Relaxed point defects in LaSr6Pd17 (R3m)

Each is one defect in a periodic cell, named by the atoms that it adds and removes. Nearby atoms may have rearranged, and its site needn't be the most stable one. Unless it was free, the lattice is the bulk crystal's, which may come from another functional.

One Pd vacancy (La2Pd33Sr12), relaxed in r2SCAN:
47
Lattice="5.505 -9.5349 0 5.505 9.5349 0 22.02 -12.7132 9.0368" pbc="T T T"
Pd 9.635 -7.15 1.667
Pd 11.01 -4.769 1.667
Pd 5.505 -4.741 1.691
Pd 4.152 -2.397 1.691
Pd 6.858 -2.397 1.691
Pd 9.603 -2.386 1.723
Pd 12.417 -2.386 1.723
Pd 8.241 -0.025 1.723
Pd 13.779 -0.025 1.723
Pd 6.88 2.384 1.667
Pd 9.647 2.411 1.723
Pd 12.373 2.411 1.723
La 11.01 0 2.822
Sr 11.01 -9.258 3.47
Sr 8.497 -4.906 3.47
Sr 13.523 -4.906 3.47
Pd 16.515 -3.178 3.917
Pd 16.515 -12.696 3.955
Pd 13.778 -7.955 3.955
Pd 19.252 -7.955 3.955
Sr 19.249 -11.114 4.554
Sr 16.515 -6.378 4.554
Sr 19.286 -1.579 4.554
Pd 22.02 -6.357 4.808
Pd 20.629 -13.516 6.138
Pd 22.02 -11.107 6.138
Pd 17.906 -3.981 6.138
Pd 16.515 -11.107 6.193
Pd 15.154 -8.749 6.193
Pd 17.876 -8.749 6.193
Pd 20.643 -8.714 6.211
Pd 23.397 -8.714 6.211
Pd 19.29 -6.37 6.211
Pd 24.75 -6.37 6.211
Pd 20.667 -3.985 6.211
Pd 23.373 -3.985 6.211
La 22.02 -6.357 7.623
Sr 22.02 -15.437 8.051
Sr 19.661 -11.351 8.051
Sr 24.379 -11.351 8.051
Pd 27.525 -9.535 8.431
Pd 27.525 -18.972 8.481
Pd 24.857 -14.351 8.481
Pd 30.193 -14.351 8.481
Sr 27.525 -12.634 9.006
Sr 24.841 -7.985 9.006
Sr 30.209 -7.985 9.006
